Relaxed structures from a DFT study of an O vacancy in a stack of amorphous HfO2 between Ti3AlC(001) electrodes

They can include metastable forms and reference structures, such as a clean host or a free molecule. Learned potentials proposed many of the starting structures, and made any amorphous part.

A periodic cell (Al24C16Hf63O125Ti56, net moment 0.7 μB), relaxed in r2SCAN:
284
Lattice="11.7866 0 0 0 11.7866 0 0.6227 -0.4848 26.7096" pbc="T T T"
Ti 1.815 8.119 0.01
Al 7.432 11.081 0.034
Al 4.379 2.11 0.085
Al 1.639 10.865 0.1
Al 7.412 5.129 0.226
Al 4.552 7.988 0.165
Ti 0.07 6.652 1.814
Ti 8.948 9.589 1.781
Ti 8.936 0.801 1.936
Ti 0.051 3.692 1.92
Ti 2.98 3.671 1.872
C 10.373 5.182 1.947
Ti 8.98 6.7 1.937
Ti 5.945 0.709 1.98
C 1.535 2.188 1.997
C 4.487 5.121 2.036
Ti 2.98 6.55 2.024
C 7.469 8.103 1.97
Ti 0.095 9.585 1.99
Ti 5.996 9.568 2.007
C 4.479 11.006 2
C 10.387 11.06 2.002
Ti 2.99 0.677 2.078
C 7.416 2.211 2.067
Ti 5.92 3.628 2.15
Ti 8.889 3.709 2.103
C 1.55 8.08 2.083
Ti 0.075 0.722 2.219
Ti 5.991 6.605 2.198
Ti 3.07 9.494 2.202
Ti 7.418 2.07 4.137
Al 4.477 2.168 4.115
Al 10.361 2.236 4.099
Ti 1.585 2.334 4.075
Ti 4.343 5.045 4.119
Al 1.523 5.125 4.096
Al 7.477 5.127 4.094
Ti 10.523 5.226 4.058
Ti 1.452 7.931 4.129
Al 4.507 8.064 4.105
Al 10.401 8.115 4.053
Ti 7.543 8.25 4.054
Al 1.536 11.018 4.115
Ti 10.24 11.002 4.091
Ti 4.622 11.072 4.111
Al 7.442 11.056 4.097
Ti 5.977 6.604 5.975
Ti 8.935 6.653 6.05
Ti 3.054 9.524 6.046
Ti 3.009 0.715 6.131
Ti 11.79 0.795 6.066
C 1.536 2.2 6.112
Ti 5.963 3.649 6.148
Ti 8.961 3.635 6.147
C 10.392 5.17 6.13
C 7.427 8.097 6.122
Ti 11.831 9.563 6.121
C 7.422 2.197 6.213
C 4.501 5.124 6.213
Ti 2.995 6.554 6.21
C 1.553 8.094 6.201
C 4.477 11.018 6.211
C 10.372 11.069 6.167
Ti 5.936 0.723 6.326
Ti 3.081 3.592 6.339
Ti 11.89 3.716 6.308
Ti 5.99 9.594 6.252
Ti 8.862 9.618 6.297
Ti 8.869 0.719 6.361
Ti 11.881 6.619 6.383
Al 7.458 5.209 7.949
Al 4.574 7.933 7.993
Al 1.491 11.079 7.954
Al 1.692 5.115 8.105
Al 10.311 8.102 8.052
Al 4.433 2.023 8.216
Ti 1.524 2.078 8.165
Al 10.39 2.244 8.217
Ti 10.18 5.222 8.199
Ti 7.439 7.916 8.206
Ti 1.783 8.464 8.22
Al 7.333 11.102 8.243
Ti 7.407 2.428 8.29
Ti 4.85 5.05 8.311
Ti 4.217 10.931 8.329
Ti 10.413 10.939 8.277
O 4.091 1.126 9.926
O 1.639 5.301 9.927
Hf 11.932 6.915 9.948
O 6.719 11.202 9.96
O 1.285 2.266 10.092
O 10.55 2.63 10.06
O 10.665 5.314 10.101
Hf 3.388 6.572 10.225
O 7.416 8.098 10.249
O 4.193 10.088 10.161
O 10.213 10.794 10.247
O 7.324 2.417 10.286
O 4.737 4.967 10.618
O 1.869 8.062 10.609
Hf 6.556 6.157 10.789
Hf 9.339 8.973 10.779
O 1.358 -0.187 10.943
Hf 11.259 0.701 10.864
Hf 0.27 3.957 10.87
Hf 5.951 1.032 11.01
Hf 5.952 9.538 11.062
O 4.997 7.549 11.166
Hf 2.484 9.969 11.193
O 8.285 5.244 11.42
O 10.929 7.925 11.42
Hf 2.69 1.596 11.452
Hf 8.702 3.157 11.662
O 9.543 1.34 11.834
O 0.397 5.866 12
O 8.095 10.102 12.024
O 4.543 2.431 12.094
O 2.16 3.602 12.14
O 5.405 11.186 12.177
O 10.571 3.964 12.389
Hf 10.056 6.063 12.445
O 8.735 7.655 12.52
O 0.795 1.622 12.585
O 3.085 6.327 12.589
O 2.976 -0.044 12.745
O 7.147 1.083 12.664
Hf 4.127 4.317 12.68
O 10.991 11.405 12.69
O 3.673 9.212 12.76
O 1.121 9.543 12.842
O 6.185 8.7 12.926
Hf 8.966 -0.138 13.034
O 5.756 5.669 12.989
Hf 1.119 7.513 12.978
O 7.582 3.498 13.276
Hf 4.615 7.532 13.462
Hf 1.022 11.481 13.549
Hf 7.885 8.743 13.942
O 11.189 7.062 14
Hf 4.584 10.836 13.986
Hf 1.051 3.104 14.058
O 9.138 5.555 14.348
O 9.547 9.97 14.262
Hf 6.782 1.897 14.493
O 2.976 4.015 14.496
O 8.706 1.046 14.63
Hf 7.046 5.037 14.596
O 6.826 10.616 14.576
O 5.434 3.537 14.693
O 4.848 0.985 14.761
O 11.243 2.324 14.791
O 2.048 7.603 14.771
O 6.902 7.217 14.947
O 2.06 1.58 15.02
O 4.65 8.973 15.159
O 2.723 10.746 15.207
O 0.716 4.947 15.272
O 4.333 6.511 15.327
O 11.992 11.148 15.364
Hf 10.667 5.915 15.664
Hf 3.825 2.55 15.777
O 7.956 3.247 15.76
Hf 2.564 5.697 15.884
Hf 9.82 1.997 16.035
Hf 10.587 9.833 15.958
Hf 2.818 8.909 16.12
O 8.594 9.001 16.348
Hf 7.556 10.855 16.436
O 6.797 0.942 16.481
O 9.56 -0.25 16.562
O 10.248 4.022 16.606
O 6.618 5.268 16.647
O 11.119 7.862 16.638
Hf 5.784 7.531 16.679
Hf 1.669 0.103 16.82
O 3.481 4.338 16.993
O 9.185 6.293 17.039
O 6.16 9.68 17.249
O 2.007 7.112 17.348
O 1.362 9.839 17.288
O 11.524 1.083 17.369
O 2.256 2.084 17.438
Hf 8.405 4.451 17.411
O 4.929 2.398 17.597
O 3.659 -0.164 17.675
O 3.953 8.715 17.849
O 8.967 1.958 18.015
O 4.736 6.396 17.965
Hf 9.103 8.019 18.129
O 10.44 9.789 18.146
O 7.122 7.42 18.279
Hf 6.9 1.519 18.378
Hf 5.028 4.429 18.404
Hf 0.468 8.371 18.401
O 7.873 -0.335 18.52
Hf 9.911 0.064 18.613
Hf 0.563 2.484 18.701
O 6.994 3.554 18.711
Hf 4.931 10.352 18.724
O 1.648 0.31 19.139
Hf 3.514 1.485 19.059
O 11.814 4.351 19.064
O 8.933 5.008 19.308
Hf 3.322 7.134 19.274
O 10.714 7.282 19.392
O 5.431 0.523 19.504
O 10.912 1.597 19.828
O 3.521 5.203 19.784
O 1.465 7.447 19.896
O 2.025 2.756 20.02
O 8.494 8.584 20
O 4.781 2.999 20.1
O 6.073 5.371 20.124
O 0.472 9.71 20.065
Hf 10.669 5.36 20.226
O 6.199 9.609 20.193
Hf 6.731 7.408 20.295
O 3.568 9.997 20.278
O 9.395 -0.349 20.681
Hf 7.645 4.122 20.684
O 4.683 7.645 20.687
O 7.659 1.953 20.756
Hf 1.851 11.002 20.929
O 3.427 0.89 21.125
Hf 9.623 1.579 21.305
O 9.684 3.715 21.404
O 8.055 6.149 21.43
Hf 8.034 10.038 21.36
Hf 4.509 4.793 21.546
Hf 11.628 8.346 21.487
Hf 5.347 1.541 21.588
O 0.774 0.747 21.837
O 11.291 6.228 21.919
Hf 4.829 9.478 21.936
Hf 1.875 2.45 21.996
O 6.183 11.345 22.071
O 6.248 3.509 22.21
O 6.855 8.419 22.265
O 9.834 8.886 22.263
O 3.705 3.143 22.5
O 0.568 3.863 22.598
O 3.049 5.652 22.627
O 1.365 7.701 22.562
O 0.668 10.093 22.608
O 5.649 6.048 22.829
O 3.205 10.572 22.766
Hf 7.491 6.639 23.301
O 8.331 10.657 23.305
Hf 1.118 5.825 23.414
O 4.026 8.261 23.357
Hf 10.382 3.885 23.522
O 8.386 4.66 23.638
O 5.122 1.357 23.662
Hf 12.146 0.158 23.791
O 2.171 1.511 23.901
Hf 2.096 9.001 23.909
Hf 6.877 -0.084 24.178
Hf 6.85 3.51 24.279
Hf 4.157 6.428 24.295
Hf 9.691 9.261 24.282
Hf 3.669 -0.023 24.611
O 7.701 1.75 24.627
O 4.996 4.434 24.648
O 11.302 5.342 24.606
O 5.302 10.519 24.565
Hf 3.558 2.982 24.714
O 8.441 7.693 24.686
O 10.681 10.946 24.669
O 2.201 7.087 24.809
O 11.39 8.265 24.754
O 2.244 4.529 24.853
O 1.759 10.852 24.922
O 10.372 3.05 25.271
O 11.969 0.988 25.697
Ti 10.926 4.676 26.522
Al 11.229 7.77 26.525
Ti 7.904 7.484 26.593
Ti 5.175 10.297 26.613
Ti 1.833 1.528 26.666
Ti 7.929 1.791 26.699
Al 10.797 1.966 26.694
Al 2.105 4.608 26.697
Ti 5.394 4.708 26.675
Ti 11.11 10.982 26.656

A periodic cell (Al24C16Hf63O125Ti56, net moment 0.6 μB), relaxed in r2SCAN:
284
Lattice="11.7866 0 0 0 11.7866 0 0.6227 -0.4848 26.7096" pbc="T T T"
Ti 1.815 8.119 0.007
Al 7.434 11.079 0.028
Al 4.381 2.12 0.082
Al 1.638 10.868 0.101
Al 7.411 5.129 0.223
Al 4.552 7.988 0.161
Ti 0.071 6.65 1.812
Ti 8.947 9.59 1.778
Ti 8.938 0.802 1.932
Ti 0.05 3.69 1.917
Ti 2.978 3.674 1.87
C 10.373 5.182 1.944
Ti 8.981 6.701 1.935
Ti 5.946 0.708 1.972
C 1.536 2.188 1.995
C 4.487 5.122 2.034
Ti 2.981 6.551 2.021
C 7.47 8.103 1.967
Ti 0.093 9.582 1.987
Ti 5.996 9.567 2.004
C 4.479 11.006 1.998
C 10.388 11.06 1.997
Ti 2.994 0.68 2.075
C 7.416 2.211 2.063
Ti 5.92 3.628 2.148
Ti 8.889 3.71 2.102
C 1.55 8.08 2.081
Ti 0.079 0.72 2.215
Ti 5.992 6.604 2.196
Ti 3.069 9.494 2.199
Ti 7.418 2.069 4.133
Al 4.479 2.168 4.113
Al 10.362 2.235 4.096
Ti 1.586 2.334 4.072
Ti 4.343 5.046 4.117
Al 1.523 5.125 4.094
Al 7.478 5.127 4.092
Ti 10.524 5.225 4.056
Ti 1.452 7.931 4.126
Al 4.507 8.064 4.102
Al 10.401 8.115 4.051
Ti 7.543 8.251 4.051
Al 1.537 11.018 4.113
Ti 10.241 11.002 4.088
Ti 4.623 11.073 4.108
Al 7.443 11.056 4.093
Ti 5.977 6.604 5.973
Ti 8.936 6.654 6.046
Ti 3.054 9.524 6.043
Ti 3.01 0.715 6.128
Ti 11.791 0.795 6.063
C 1.537 2.2 6.109
Ti 5.962 3.648 6.145
Ti 8.96 3.636 6.144
C 10.392 5.17 6.128
C 7.427 8.097 6.119
Ti 11.831 9.562 6.119
C 7.423 2.197 6.21
C 4.501 5.124 6.21
Ti 2.995 6.554 6.207
C 1.554 8.094 6.199
Ti 5.99 9.594 6.249
C 4.478 11.018 6.208
C 10.373 11.069 6.164
Ti 5.937 0.722 6.324
Ti 3.081 3.593 6.336
Ti 11.89 3.715 6.306
Ti 8.862 9.618 6.294
Ti 8.871 0.72 6.358
Ti 11.881 6.618 6.381
Al 7.458 5.208 7.946
Al 4.575 7.933 7.99
Al 10.311 8.102 8.049
Al 1.492 11.079 7.951
Al 1.692 5.114 8.102
Al 4.433 2.023 8.213
Ti 1.524 2.078 8.163
Al 10.389 2.244 8.214
Ti 10.179 5.222 8.197
Ti 7.439 7.915 8.203
Ti 1.784 8.464 8.218
Al 7.335 11.102 8.24
Ti 7.408 2.428 8.287
Ti 4.85 5.05 8.308
Ti 4.218 10.931 8.325
Ti 10.413 10.938 8.274
O 4.091 1.126 9.923
O 1.639 5.301 9.924
Hf 11.932 6.915 9.945
O 6.719 11.202 9.957
O 1.284 2.265 10.09
O 10.548 2.63 10.058
O 10.665 5.315 10.098
Hf 3.388 6.572 10.222
O 7.416 8.098 10.245
O 4.193 10.087 10.158
O 10.214 10.795 10.243
O 7.324 2.417 10.283
O 4.737 4.967 10.616
O 1.87 8.062 10.604
Hf 6.556 6.156 10.785
Hf 9.34 8.973 10.775
O 1.358 -0.187 10.941
Hf 11.259 0.702 10.862
Hf 0.27 3.958 10.867
Hf 5.952 1.032 11.006
Hf 5.952 9.538 11.057
O 4.997 7.548 11.164
Hf 2.484 9.969 11.19
Hf 2.691 1.595 11.449
O 8.285 5.243 11.417
O 10.93 7.926 11.417
Hf 8.704 3.157 11.657
O 9.544 1.341 11.833
O 0.397 5.866 11.996
O 8.096 10.102 12.02
O 4.543 2.431 12.092
O 2.16 3.602 12.136
O 5.405 11.186 12.173
O 10.573 3.964 12.388
Hf 10.057 6.063 12.442
O 8.736 7.654 12.516
O 0.795 1.622 12.583
O 3.084 6.328 12.586
O 2.976 -0.044 12.742
O 7.147 1.083 12.661
Hf 4.127 4.317 12.676
O 10.992 11.404 12.687
O 3.672 9.211 12.757
O 1.121 9.543 12.839
O 6.185 8.702 12.922
Hf 8.967 -0.138 13.031
O 5.755 5.669 12.986
Hf 1.119 7.513 12.976
O 7.582 3.497 13.273
Hf 4.616 7.532 13.459
Hf 1.022 11.481 13.546
Hf 7.886 8.743 13.938
O 11.189 7.062 13.997
Hf 4.584 10.835 13.982
Hf 1.052 3.103 14.055
O 9.138 5.555 14.346
O 9.547 9.969 14.259
Hf 6.782 1.897 14.49
O 2.976 4.014 14.493
O 8.705 1.045 14.628
Hf 7.046 5.037 14.592
O 6.827 10.615 14.572
O 5.435 3.536 14.692
O 4.848 0.984 14.757
O 11.244 2.323 14.787
O 2.046 7.603 14.77
O 6.901 7.217 14.942
O 2.06 1.579 15.017
O 4.65 8.973 15.156
O 2.723 10.745 15.204
O 0.716 4.947 15.269
O 4.332 6.512 15.324
O 11.992 11.147 15.362
Hf 10.667 5.914 15.661
Hf 3.826 2.549 15.773
O 7.956 3.247 15.758
Hf 2.564 5.696 15.88
Hf 9.821 1.996 16.032
Hf 10.588 9.831 15.954
Hf 2.819 8.908 16.116
O 8.594 8.999 16.344
Hf 7.556 10.854 16.432
O 6.797 0.94 16.478
O 9.561 -0.252 16.558
O 10.249 4.021 16.603
O 6.619 5.269 16.643
O 11.119 7.861 16.636
Hf 5.785 7.529 16.675
Hf 1.668 0.102 16.817
O 3.481 4.337 16.99
O 9.185 6.292 17.036
O 6.16 9.679 17.245
O 2.007 7.11 17.346
O 1.363 9.838 17.286
O 11.524 1.083 17.365
O 2.256 2.084 17.435
Hf 8.405 4.45 17.407
O 4.928 2.397 17.594
O 3.659 -0.164 17.671
O 3.954 8.713 17.845
O 8.966 1.956 18.012
O 4.737 6.395 17.962
Hf 9.104 8.018 18.125
O 10.44 9.787 18.142
O 7.123 7.419 18.277
Hf 6.901 1.518 18.375
Hf 5.027 4.427 18.401
Hf 0.468 8.37 18.398
O 7.873 -0.337 18.516
Hf 9.911 0.062 18.61
Hf 0.562 2.484 18.697
O 6.994 3.553 18.707
Hf 4.931 10.351 18.719
O 1.648 0.308 19.135
Hf 3.514 1.485 19.056
O 11.816 4.352 19.06
O 8.934 5.004 19.305
Hf 3.322 7.133 19.27
O 10.715 7.28 19.388
O 5.431 0.522 19.501
O 10.911 1.597 19.825
O 3.52 5.203 19.782
O 1.466 7.449 19.893
O 2.023 2.755 20.017
O 8.495 8.582 19.996
O 4.78 2.998 20.096
O 6.073 5.369 20.121
O 0.47 9.71 20.062
Hf 10.67 5.359 20.223
O 6.2 9.607 20.188
Hf 6.731 7.406 20.292
O 3.568 9.998 20.273
O 9.395 -0.35 20.676
Hf 7.645 4.12 20.681
O 4.683 7.645 20.683
O 7.659 1.952 20.752
Hf 1.85 11.002 20.925
O 3.427 0.89 21.122
Hf 9.624 1.577 21.303
O 9.684 3.713 21.402
O 8.056 6.147 21.426
Hf 8.035 10.036 21.356
Hf 4.508 4.793 21.543
Hf 11.626 8.348 21.486
Hf 5.346 1.539 21.585
O 0.774 0.747 21.832
O 11.291 6.229 21.916
Hf 4.829 9.479 21.93
Hf 1.874 2.451 21.994
O 6.178 11.342 22.069
O 6.247 3.508 22.205
O 6.856 8.417 22.26
O 9.832 8.887 22.261
O 3.704 3.143 22.496
O 0.567 3.863 22.595
O 3.049 5.653 22.624
O 1.364 7.702 22.559
O 0.667 10.093 22.605
O 5.649 6.049 22.824
O 3.205 10.572 22.761
Hf 7.491 6.636 23.297
O 8.331 10.658 23.299
Hf 1.117 5.825 23.412
O 4.027 8.263 23.353
Hf 10.38 3.883 23.521
O 8.382 4.656 23.636
O 5.127 1.362 23.661
Hf 12.143 0.158 23.786
O 2.172 1.51 23.895
Hf 2.097 9.002 23.904
Hf 6.879 -0.084 24.175
Hf 6.844 3.502 24.274
Hf 4.158 6.431 24.291
Hf 9.687 9.264 24.281
Hf 3.667 -0.021 24.611
O 7.707 1.748 24.624
O 4.994 4.437 24.644
O 11.299 5.342 24.602
O 5.3 10.525 24.568
Hf 3.557 2.984 24.711
O 8.438 7.693 24.682
O 10.68 10.947 24.666
O 2.241 4.529 24.85
O 2.201 7.088 24.806
O 11.386 8.268 24.753
O 1.756 10.851 24.919
O 10.371 3.05 25.271
O 11.97 0.99 25.691
Ti 10.924 4.675 26.52
Al 11.227 7.77 26.523
Ti 7.905 7.485 26.59
Ti 5.173 10.296 26.613
Ti 1.834 1.528 26.663
Ti 7.934 1.796 26.695
Al 10.799 1.965 26.692
Al 2.104 4.609 26.695
Ti 5.394 4.705 26.672
Ti 11.116 10.983 26.652

A periodic cell (Al24C16Hf63O125Ti56, net moment 1.7 μB), relaxed in r2SCAN:
284
Lattice="11.7866 0 0 0 11.7866 0 0.6227 -0.4848 26.7096" pbc="T T T"
Al 10.293 2.443 0.037
Al 1.574 5.117 0.014
Ti 1.782 8.066 0.046
Al 7.489 11.097 0.03
Al 4.457 2.111 0.082
Al 4.572 8.026 0.141
Al 7.502 5.134 0.159
Al 1.671 10.913 0.259
Ti 0.101 6.675 1.827
Ti 9.003 9.585 1.827
Ti 3.072 3.662 1.902
Ti 0.152 3.759 1.942
Ti 5.984 0.757 1.998
Ti 8.931 0.765 1.958
C 1.578 2.215 2.012
C 7.476 2.23 2.037
C 4.546 5.141 2.037
C 10.423 5.198 1.998
Ti 3.02 6.551 2.022
Ti 8.995 6.69 1.957
C 7.508 8.118 1.96
Ti 0.124 9.598 2.003
Ti 6.073 9.613 2.008
C 4.536 11.033 2.032
C 10.422 11.085 2.013
Ti 3.028 0.69 2.063
Ti 6.01 3.681 2.129
Ti 8.98 3.692 2.068
C 1.593 8.099 2.108
Ti 3.136 9.495 2.136
Ti 0.073 0.785 2.202
Ti 6.024 6.642 2.177
Ti 7.472 2.103 4.122
Al 4.521 2.192 4.112
Ti 1.615 2.339 4.077
Al 10.399 2.253 4.105
Al 1.573 5.145 4.115
Ti 4.4 5.075 4.12
Al 7.525 5.143 4.086
Ti 10.569 5.223 4.08
Ti 1.503 7.958 4.141
Al 4.539 8.088 4.104
Al 10.437 8.127 4.068
Ti 7.567 8.255 4.053
Al 1.573 11.039 4.106
Ti 10.287 11.03 4.093
Ti 4.637 11.082 4.124
Al 7.477 11.076 4.111
Ti 6.005 6.623 5.982
Ti 3.031 0.722 6.134
Ti 11.818 0.816 6.078
C 1.571 2.216 6.114
Ti 6.009 3.678 6.134
C 10.424 5.184 6.146
Ti 8.957 6.657 6.052
C 7.458 8.112 6.122
Ti 3.09 9.535 6.069
Ti 11.869 9.585 6.127
C 7.452 2.212 6.206
Ti 9 3.64 6.16
C 4.535 5.139 6.215
Ti 3.026 6.568 6.222
C 1.585 8.109 6.213
C 4.507 11.035 6.223
C 10.403 11.085 6.17
Ti 5.959 0.748 6.315
Ti 3.121 3.603 6.331
Ti 11.926 3.732 6.319
Ti 6.021 9.61 6.253
Ti 8.9 9.627 6.286
Ti 8.893 0.728 6.363
Ti 11.91 6.637 6.391
Al 7.48 5.217 7.955
Al 4.603 7.945 8
Al 1.514 11.094 7.964
Al 1.718 5.122 8.107
Al 10.333 8.115 8.052
Al 4.458 2.038 8.213
Ti 1.555 2.092 8.167
Al 10.413 2.253 8.22
Ti 10.198 5.231 8.207
Ti 7.466 7.927 8.205
Ti 1.803 8.477 8.232
Al 7.357 11.112 8.237
Ti 7.422 2.436 8.288
Ti 4.872 5.055 8.314
Ti 10.426 10.947 8.28
Ti 4.241 10.954 8.341
O 4.084 1.11 9.918
O 1.648 5.305 9.928
Hf 11.942 6.918 9.945
O 6.705 11.211 9.943
O 1.288 2.269 10.088
O 10.552 2.639 10.067
O 10.664 5.324 10.114
Hf 3.395 6.574 10.221
O 7.423 8.096 10.246
O 4.189 10.075 10.159
O 10.209 10.796 10.247
O 7.329 2.419 10.286
O 4.737 4.966 10.614
O 1.874 8.065 10.604
Hf 6.556 6.155 10.779
Hf 9.343 8.975 10.775
O 1.344 -0.188 10.941
Hf 11.248 0.705 10.862
Hf 0.278 3.962 10.867
Hf 5.945 1.038 10.999
Hf 5.958 9.539 11.045
O 5.002 7.548 11.167
Hf 2.48 9.972 11.191
Hf 2.683 1.591 11.447
O 8.286 5.245 11.419
O 10.93 7.923 11.42
Hf 8.71 3.166 11.652
O 9.525 1.34 11.825
O 0.403 5.868 11.997
O 8.078 10.103 12.007
O 4.534 2.428 12.082
O 2.151 3.598 12.136
O 5.385 11.182 12.16
O 10.585 3.964 12.401
Hf 10.056 6.066 12.431
O 8.729 7.655 12.518
O 0.781 1.621 12.577
O 3.082 6.323 12.588
O 2.962 -0.051 12.739
O 7.123 1.065 12.662
Hf 4.116 4.312 12.681
O 10.973 11.407 12.686
O 3.647 9.196 12.767
O 1.103 9.544 12.834
O 6.166 8.718 12.921
Hf 8.946 -0.138 13.022
O 5.748 5.66 12.979
Hf 1.109 7.515 12.973
O 7.571 3.483 13.262
Hf 4.615 7.524 13.456
Hf 1.003 11.477 13.538
Hf 7.865 8.736 13.935
Hf 1.017 3.1 14.049
O 11.174 7.052 13.993
Hf 4.57 10.824 13.969
O 9.525 9.961 14.241
O 9.113 5.551 14.337
Hf 6.756 1.885 14.483
O 2.944 4.003 14.493
O 8.683 1.045 14.62
Hf 7.031 5.025 14.576
O 6.798 10.616 14.569
O 5.404 3.529 14.669
O 4.82 0.977 14.754
O 11.222 2.305 14.794
O 2.011 7.591 14.777
O 6.859 7.208 14.923
O 2.032 1.568 15.018
O 4.629 8.961 15.157
O 2.7 10.74 15.198
O 0.684 4.934 15.269
O 4.3 6.501 15.32
O 11.959 11.141 15.348
Hf 10.636 5.902 15.653
Hf 3.796 2.538 15.766
O 7.919 3.235 15.753
Hf 2.532 5.685 15.876
Hf 10.554 9.821 15.933
Hf 9.789 1.986 16.031
Hf 2.793 8.903 16.103
O 8.549 8.979 16.317
Hf 7.511 10.838 16.434
O 9.519 -0.27 16.544
O 6.765 0.931 16.476
O 10.206 4.01 16.593
O 6.591 5.267 16.626
O 11.078 7.847 16.623
Hf 5.753 7.509 16.665
Hf 1.632 0.097 16.797
O 3.45 4.324 16.987
O 9.156 6.277 17.037
O 6.115 9.665 17.25
O 1.972 7.092 17.349
O 1.321 9.829 17.256
O 11.483 1.059 17.36
O 2.217 2.071 17.438
Hf 8.362 4.438 17.399
O 4.885 2.38 17.599
O 3.602 -0.18 17.681
O 3.904 8.701 17.846
O 8.932 1.935 18.015
O 4.702 6.379 17.959
Hf 9.065 8.005 18.111
O 10.382 9.761 18.112
O 7.086 7.404 18.27
Hf 6.861 1.5 18.378
Hf 4.983 4.41 18.405
Hf 0.435 8.366 18.367
O 7.832 11.433 18.508
Hf 9.874 0.027 18.593
Hf 0.529 2.434 18.71
O 6.95 3.538 18.7
Hf 4.875 10.333 18.72
Hf 3.475 1.468 19.059
O 11.773 4.302 19.054
O 1.588 0.33 19.159
O 8.885 4.98 19.301
Hf 3.281 7.111 19.263
O 10.683 7.258 19.394
O 5.381 0.506 19.504
O 10.872 1.539 19.834
O 3.492 5.186 19.787
O 1.421 7.439 19.897
O 1.989 2.753 20.031
O 8.452 8.572 19.983
O 12.193 9.705 19.972
O 4.747 2.985 20.11
O 6.037 5.354 20.119
Hf 10.626 5.327 20.199
O 6.157 9.609 20.184
Hf 6.693 7.393 20.287
O 3.507 10 20.278
O 9.344 11.403 20.648
O 7.596 1.923 20.737
Hf 7.604 4.104 20.681
O 4.646 7.644 20.661
Hf 1.764 10.989 20.956
O 3.377 0.89 21.139
Hf 9.567 1.531 21.287
Hf 7.991 10.02 21.348
O 9.651 3.657 21.378
O 8.008 6.142 21.417
Hf 11.613 8.269 21.402
Hf 5.328 1.538 21.601
Hf 4.498 4.785 21.552
Hf 4.789 9.492 21.913
O 0.733 0.711 22.012
Hf 1.923 2.371 21.984
O 11.196 6.047 21.961
O 6.126 11.33 22.077
O 6.24 3.492 22.222
O 9.83 8.866 22.228
O 6.82 8.42 22.254
O 0.714 9.871 22.403
O 3.706 3.124 22.517
O 0.577 3.752 22.639
O 3.025 5.626 22.614
O 1.249 7.515 22.557
O 3.157 10.591 22.739
O 5.63 6.057 22.832
Hf 7.485 6.667 23.302
O 3.968 8.246 23.301
O 8.298 10.681 23.285
Hf 10.369 3.841 23.444
Hf 1.11 5.725 23.456
O 8.427 4.687 23.578
O 5.03 1.316 23.662
Hf 2.034 8.996 23.701
Hf 11.69 0.874 23.958
O 2.069 1.565 24.061
Hf 6.821 -0.083 24.184
Hf 9.726 9.327 24.214
Hf 6.916 3.573 24.314
Hf 4.114 6.402 24.294
O 7.703 1.743 24.506
O 10.738 11.069 24.547
O 8.462 7.771 24.647
O 5.221 10.507 24.598
Hf 3.596 -0.048 24.654
Hf 3.625 2.974 24.72
O 5.039 4.443 24.657
O 11.284 5.192 24.657
O 2.18 7.175 24.825
O 11.389 8.368 24.816
O 10.809 2.489 24.889
O 2.372 4.635 24.869
O 2.063 10.419 25.143
O 12.156 0.729 26.052
Ti 7.973 1.826 26.646
Ti 10.985 4.77 26.606
Ti 7.954 7.5 26.58
Al 11.23 7.801 26.569
Ti 11.084 10.846 26.65
Ti 2.036 1.629 26.662
Ti 5.457 4.753 26.675
Ti 5.328 10.385 26.659
